Relaxed surfaces of Pd6TeGe2 (P-62m)

Miller indices refer to the conventional cell with roughly a = 6.9 Å, c = 7.0 Å. A slab's termination, or an adsorbate's site, needn't be the most stable one. Unless it was free, the lattice is the bulk crystal's, which may come from another functional.

A (0001) slab (8 Ge, 24 Pd and 4 Te atoms), relaxed in RPBE with the first 23 atoms held:
36
Lattice="7.0347 0 0 -3.5173 6.0922 0 0 0 26.6207" pbc="T T F"
Te 3.517 2.031 5.775
Te 0 4.061 5.775
Pd 1.85 0 6.205
Pd -0.925 1.602 6.205
Pd 2.592 4.49 6.205
Ge 0 0 7.805
Pd 4.3 0 7.83
Pd 1.367 2.368 7.83
Pd -2.15 3.724 7.83
Pd 1.94 0 9.444
Pd -0.97 1.68 9.444
Ge 3.517 2.031 9.444
Ge 0 4.061 9.444
Pd 2.547 4.412 9.444
Ge 0 0 11.122
Pd 4.338 0 11.095
Pd 1.348 2.336 11.095
Pd -2.169 3.757 11.095
Pd 1.741 0 12.999
Pd -0.87 1.507 12.999
Te 3.517 2.031 12.999
Te 0 4.061 12.999
Pd 2.647 4.585 12.999
Pd 4.37 0 14.82
Pd 1.333 2.308 14.82
Pd -2.185 3.784 14.82
Ge 0 0 14.907
Pd 2.043 0 16.456
Pd -1.021 1.769 16.456
Pd 2.496 4.323 16.456
Ge 3.517 2.031 16.818
Ge 0 4.061 16.818
Pd 4.494 0 18.013
Pd 1.27 2.2 18.013
Pd -2.247 3.892 18.013
Ge 0 0 18.102

A (0001) slab with H added as an adsorbate (8 Ge, 1 H, 24 Pd and 4 Te atoms), relaxed in RPBE with the first 27 atoms held:
37
Lattice="7.0347 0 0 -3.5173 6.0922 0 0 0 26.6207" pbc="T T F"
Ge 0 0 5.955
Pd 4.473 0 6.066
Pd 1.281 2.219 6.066
Pd -2.236 3.874 6.066
Ge 3.517 2.031 7.29
Ge 0 4.061 7.29
Pd 2.001 0 7.62
Pd -1 1.733 7.62
Pd 2.517 4.36 7.62
Ge 0 0 9.246
Pd 4.338 0 9.219
Pd 1.348 2.336 9.219
Pd -2.169 3.757 9.219
Pd 1.741 0 11.122
Pd -0.87 1.507 11.122
Te 3.517 2.031 11.122
Te 0 4.061 11.122
Pd 2.647 4.585 11.122
Ge 0 0 12.999
Pd 4.338 0 13.026
Pd 1.348 2.336 13.026
Pd -2.169 3.757 13.026
Pd 1.94 0 14.676
Pd -0.97 1.68 14.676
Ge 3.517 2.031 14.676
Ge 0 4.061 14.676
Pd 2.547 4.412 14.676
Ge 0.005 0 16.32
Pd 4.297 0 16.254
Pd 1.337 2.429 16.328
Pd 4.854 3.663 16.328
Pd 1.857 0 17.923
Pd 6.153 1.471 18.089
Pd 2.635 4.622 18.089
Te 3.506 2.065 18.311
Te -0.011 4.027 18.311
H 6.063 0 19.058

A (0001) slab with H added as an adsorbate (8 Ge, 1 H, 24 Pd and 4 Te atoms), relaxed in RPBE with the first 27 atoms held:
37
Lattice="7.0347 0 0 -3.5173 6.0922 0 0 0 26.6207" pbc="T T F"
Ge 0 0 5.955
Pd 4.473 0 6.066
Pd 1.281 2.219 6.066
Pd -2.236 3.874 6.066
Ge 3.517 2.031 7.29
Ge 0 4.061 7.29
Pd 2.001 0 7.62
Pd -1 1.733 7.62
Pd 2.517 4.36 7.62
Ge 0 0 9.246
Pd 4.338 0 9.219
Pd 1.348 2.336 9.219
Pd -2.169 3.757 9.219
Pd 1.741 0 11.122
Pd -0.87 1.507 11.122
Te 3.517 2.031 11.122
Te 0 4.061 11.122
Pd 2.647 4.585 11.122
Ge 0 0 12.999
Pd 4.338 0 13.026
Pd 1.348 2.336 13.026
Pd -2.169 3.757 13.026
Pd 1.94 0 14.676
Pd -0.97 1.68 14.676
Ge 3.517 2.031 14.676
Ge 0 4.061 14.676
Pd 2.547 4.412 14.676
Ge 0 0 16.303
Pd 4.25 0 16.308
Pd 1.392 2.412 16.308
Pd -2.125 3.68 16.308
Pd 1.705 0 18.071
Pd -0.851 1.476 18.072
Pd 2.666 4.617 18.072
Te 3.517 2.031 18.3
Te 0 4.061 18.3
H -0.001 0 18.962

A (0001) slab with H added as an adsorbate (8 Ge, 1 H, 24 Pd and 4 Te atoms), relaxed in RPBE with the first 23 atoms held:
37
Lattice="7.0347 0 0 -3.5173 6.0922 0 0 0 26.6207" pbc="T T F"
Te 3.517 2.031 5.775
Te 0 4.061 5.775
Pd 1.85 0 6.205
Pd -0.925 1.602 6.205
Pd 2.592 4.49 6.205
Ge 0 0 7.805
Pd 4.3 0 7.83
Pd 1.367 2.368 7.83
Pd -2.15 3.724 7.83
Pd 1.94 0 9.444
Pd -0.97 1.68 9.444
Ge 3.517 2.031 9.444
Ge 0 4.061 9.444
Pd 2.547 4.412 9.444
Ge 0 0 11.122
Pd 4.338 0 11.095
Pd 1.348 2.336 11.095
Pd -2.169 3.757 11.095
Pd 1.741 0 12.999
Pd -0.87 1.507 12.999
Te 3.517 2.031 12.999
Te 0 4.061 12.999
Pd 2.647 4.585 12.999
Pd 1.363 2.315 14.829
Pd -2.154 3.777 14.829
Ge 0.001 0 14.881
Pd 4.349 0 14.914
Pd -0.992 1.736 16.447
Pd 2.525 4.356 16.447
Pd 1.96 0 16.481
Ge 3.514 2.021 16.762
Ge -0.003 4.071 16.762
Pd 4.435 0 18.033
Pd 1.27 2.24 18.011
Pd 4.787 3.852 18.011
Ge 6.986 0 18.174
H 3.845 0 19.522

A (11-22) slab (12 Ge, 36 Pd and 6 Te atoms), relaxed in RPBE with the first 18 atoms held:
54
Lattice="10.0009 0 0 0 12.1844 0 0 0 20.6001" pbc="T T F"
Ge 1.245 6.092 9.64
Pd 3.828 0 9.697
Ge 6.387 0 9.78
Pd 8.689 6.092 9.839
Pd 0.649 0 10.204
Pd 8.261 1.68 10.271
Pd 3.191 4.585 10.341
Pd 3.191 7.6 10.341
Pd 8.261 10.504 10.271
Pd 5.829 6.092 10.382
Pd 0.277 3.757 10.58
Pd 0.277 8.428 10.58
Pd 5.457 2.336 10.757
Pd 5.457 9.849 10.757
Te 2.579 2.031 10.96
Ge 7.579 4.061 10.96
Ge 7.579 8.123 10.96
Te 2.579 10.154 10.96
Ge 3.481 0 7.202
Ge 8.691 6.092 7.296
Pd 1.002 0 7.427
Pd 6.264 6.092 7.471
Pd 5.539 1.433 7.848
Pd 0.567 4.503 7.808
Pd 0.567 7.682 7.808
Pd 5.539 10.752 7.848
Pd 3.08 6.092 7.865
Pd 8.185 0 7.965
Ge 9.806 2.08 8.246
Pd 2.508 2.271 8.207
Te 4.842 3.976 8.185
Te 4.842 8.208 8.185
Pd 2.508 9.913 8.207
Ge 9.806 10.105 8.246
Pd 7.74 3.764 8.358
Pd 7.74 8.42 8.358
Pd 1.227 6.092 12.199
Ge 8.651 0 12.312
Pd 6.103 0 12.363
Ge 3.788 6.092 12.463
Pd 0.553 1.561 12.642
Pd 8.137 6.092 12.61
Pd 0.553 10.623 12.642
Pd 5.653 4.432 12.664
Pd 5.653 7.753 12.664
Pd 3.311 0 12.886
Pd 7.719 2.394 12.96
Pd 7.719 9.79 12.96
Pd 2.871 3.734 13.112
Pd 2.871 8.451 13.112
Ge 4.907 2.086 13.284
Ge 4.907 10.099 13.284
Te 9.94 4.018 13.504
Te 9.94 8.166 13.504

A (11-22) slab (12 Ge, 36 Pd and 6 Te atoms), relaxed in RPBE with the first 28 atoms held:
54
Lattice="10.0009 0 0 0 12.1844 0 0 0 20.6001" pbc="T T F"
Ge 3.481 0 5.952
Ge 8.691 6.092 6.046
Pd 1.002 0 6.177
Pd 6.264 6.092 6.221
Pd 5.539 1.433 6.598
Pd 0.567 4.503 6.558
Pd 3.08 6.092 6.615
Pd 0.567 7.682 6.558
Pd 5.539 10.752 6.598
Pd 8.185 0 6.715
Te 4.842 3.976 6.935
Te 4.842 8.208 6.935
Ge 9.806 2.08 6.996
Pd 2.508 2.271 6.957
Pd 2.508 9.913 6.957
Ge 9.806 10.105 6.996
Pd 7.74 3.764 7.108
Pd 7.74 8.42 7.108
Pd 3.828 0 8.447
Ge 1.245 6.092 8.39
Ge 6.387 0 8.53
Pd 8.689 6.092 8.589
Pd 0.649 0 8.954
Pd 8.261 1.68 9.021
Pd 8.261 10.504 9.021
Pd 3.191 4.585 9.091
Pd 5.829 6.092 9.132
Pd 3.191 7.6 9.091
Pd 5.442 2.39 9.343
Pd 5.442 9.795 9.343
Pd 0.187 3.785 9.4
Pd 0.187 8.4 9.4
Te 2.454 2.009 9.702
Ge 7.477 4.097 9.714
Ge 7.477 8.088 9.714
Te 2.454 10.175 9.702
Pd 5.958 0 11.035
Pd 1.124 6.092 10.965
Ge 8.506 0 11.09
Ge 3.65 6.092 11.251
Pd 0.414 1.553 11.388
Pd 5.501 4.421 11.373
Pd 8.028 6.092 11.356
Pd 5.501 7.763 11.373
Pd 0.414 10.631 11.388
Pd 3.185 0 11.606
Pd 7.572 2.39 11.684
Pd 7.572 9.794 11.684
Pd 2.726 3.719 11.846
Pd 2.726 8.465 11.846
Ge 4.788 2.087 11.942
Ge 4.788 10.097 11.942
Te 9.819 4.009 12.27
Te 9.819 8.175 12.27

A (11-22) slab (12 Ge, 36 Pd and 6 Te atoms), relaxed in RPBE with the first 32 atoms held:
54
Lattice="10.0009 0 0 0 12.1844 0 0 0 20.6001" pbc="T T F"
Te 9.94 4.018 5.846
Te 9.94 8.166 5.846
Ge 4.907 2.086 6.066
Ge 4.907 10.099 6.066
Pd 2.871 3.734 6.238
Pd 2.871 8.451 6.238
Pd 7.719 2.394 6.391
Pd 7.719 9.79 6.391
Pd 3.311 0 6.464
Pd 0.553 1.561 6.708
Pd 5.653 4.432 6.686
Pd 8.137 6.092 6.74
Pd 5.653 7.753 6.686
Pd 0.553 10.623 6.708
Ge 3.788 6.092 6.888
Pd 6.103 0 6.987
Ge 8.651 0 7.039
Pd 1.227 6.092 7.151
Te 2.579 2.031 8.39
Ge 7.579 4.061 8.39
Ge 7.579 8.123 8.39
Te 2.579 10.154 8.39
Pd 5.457 2.336 8.593
Pd 5.457 9.849 8.593
Pd 0.277 3.757 8.771
Pd 0.277 8.428 8.771
Pd 3.191 4.585 9.009
Pd 5.829 6.092 8.968
Pd 3.191 7.6 9.009
Pd 0.649 0 9.146
Pd 8.261 1.68 9.08
Pd 8.261 10.504 9.08
Pd 3.847 0 9.532
Pd 8.689 6.092 9.536
Ge 6.399 0 9.586
Ge 1.248 6.092 9.718
Pd 7.727 3.762 10.992
Pd 7.727 8.422 10.992
Ge 9.784 2.079 11.12
Pd 2.488 2.261 11.123
Pd 2.488 9.924 11.123
Ge 9.784 10.106 11.12
Te 4.833 3.978 11.167
Te 4.833 8.206 11.167
Pd 8.166 0 11.399
Pd 5.502 1.43 11.489
Pd 0.554 4.502 11.544
Pd 3.071 6.092 11.491
Pd 0.554 7.682 11.544
Pd 5.502 10.754 11.489
Pd 0.973 0 11.935
Pd 6.258 6.092 11.88
Ge 3.453 0 12.073
Ge 8.683 6.092 12.071

A (11-22) slab with H added as an adsorbate (12 Ge, 1 H, 36 Pd and 6 Te atoms), relaxed in RPBE with the first 32 atoms held:
55
Lattice="10.0009 0 0 0 12.1844 0 0 0 20.6001" pbc="T T F"
Te 9.94 4.018 5.846
Te 9.94 8.166 5.846
Ge 4.907 2.086 6.066
Ge 4.907 10.099 6.066
Pd 2.871 3.734 6.238
Pd 2.871 8.451 6.238
Pd 7.719 2.394 6.391
Pd 7.719 9.79 6.391
Pd 3.311 0 6.464
Pd 0.553 1.561 6.708
Pd 5.653 4.432 6.686
Pd 8.137 6.092 6.74
Pd 5.653 7.753 6.686
Pd 0.553 10.623 6.708
Ge 3.788 6.092 6.888
Pd 6.103 0 6.987
Ge 8.651 0 7.039
Pd 1.227 6.092 7.151
Te 2.579 2.031 8.39
Ge 7.579 4.061 8.39
Ge 7.579 8.123 8.39
Te 2.579 10.154 8.39
Pd 5.457 2.336 8.593
Pd 5.457 9.849 8.593
Pd 0.277 3.757 8.771
Pd 0.277 8.428 8.771
Pd 3.191 4.585 9.009
Pd 5.829 6.092 8.968
Pd 3.191 7.6 9.009
Pd 0.649 0 9.146
Pd 8.261 1.68 9.08
Pd 8.261 10.504 9.08
Pd 3.836 0.002 9.536
Pd 8.709 6.095 9.518
Ge 6.394 12.183 9.583
Ge 1.246 6.09 9.707
Pd 7.761 3.789 10.995
Pd 7.696 8.408 10.99
Ge 9.787 2.094 11.12
Pd 2.459 2.257 11.117
Te 4.853 3.972 11.118
Pd 2.459 9.922 11.118
Ge 9.763 10.11 11.125
Te 4.813 8.206 11.169
Pd 8.155 0.008 11.397
Pd 5.49 1.429 11.485
Pd 5.485 10.752 11.482
Pd 0.569 4.548 11.63
Pd 2.967 6.146 11.557
Pd 0.507 7.697 11.554
Pd 0.957 0.001 11.938
Pd 6.205 6.085 11.903
Ge 8.621 6.103 12.051
Ge 3.438 12.182 12.07
H 1.876 5.282 12.597

A (11-22) slab with H added as an adsorbate (12 Ge, 1 H, 36 Pd and 6 Te atoms), relaxed in RPBE with the first 32 atoms held:
55
Lattice="10.0009 0 0 0 12.1844 0 0 0 20.6001" pbc="T T F"
Te 9.94 4.018 5.846
Te 9.94 8.166 5.846
Ge 4.907 2.086 6.066
Ge 4.907 10.099 6.066
Pd 2.871 3.734 6.238
Pd 2.871 8.451 6.238
Pd 7.719 2.394 6.391
Pd 7.719 9.79 6.391
Pd 3.311 0 6.464
Pd 0.553 1.561 6.708
Pd 5.653 4.432 6.686
Pd 8.137 6.092 6.74
Pd 5.653 7.753 6.686
Pd 0.553 10.623 6.708
Ge 3.788 6.092 6.888
Pd 6.103 0 6.987
Ge 8.651 0 7.039
Pd 1.227 6.092 7.151
Te 2.579 2.031 8.39
Ge 7.579 4.061 8.39
Ge 7.579 8.123 8.39
Te 2.579 10.154 8.39
Pd 5.457 2.336 8.593
Pd 5.457 9.849 8.593
Pd 0.277 3.757 8.771
Pd 0.277 8.428 8.771
Pd 3.191 4.585 9.009
Pd 5.829 6.092 8.968
Pd 3.191 7.6 9.009
Pd 0.649 0 9.146
Pd 8.261 1.68 9.08
Pd 8.261 10.504 9.08
Pd 3.851 0 9.536
Pd 8.697 6.092 9.529
Ge 6.389 0 9.561
Ge 1.26 6.092 9.72
Pd 7.734 3.767 10.996
Pd 7.734 8.417 10.996
Ge 9.789 2.09 11.114
Ge 9.789 10.095 11.114
Pd 2.528 2.261 11.153
Te 4.841 3.952 11.178
Te 4.841 8.232 11.178
Pd 2.528 9.924 11.153
Pd 8.125 0 11.426
Pd 0.57 4.503 11.545
Pd 3.095 6.092 11.49
Pd 0.57 7.682 11.545
Pd 5.543 1.402 11.595
Pd 5.543 10.782 11.595
Pd 0.946 0 11.924
Pd 6.251 6.092 11.88
Ge 3.417 0 12.069
Ge 8.685 6.092 12.061
H 6.559 0 12.391
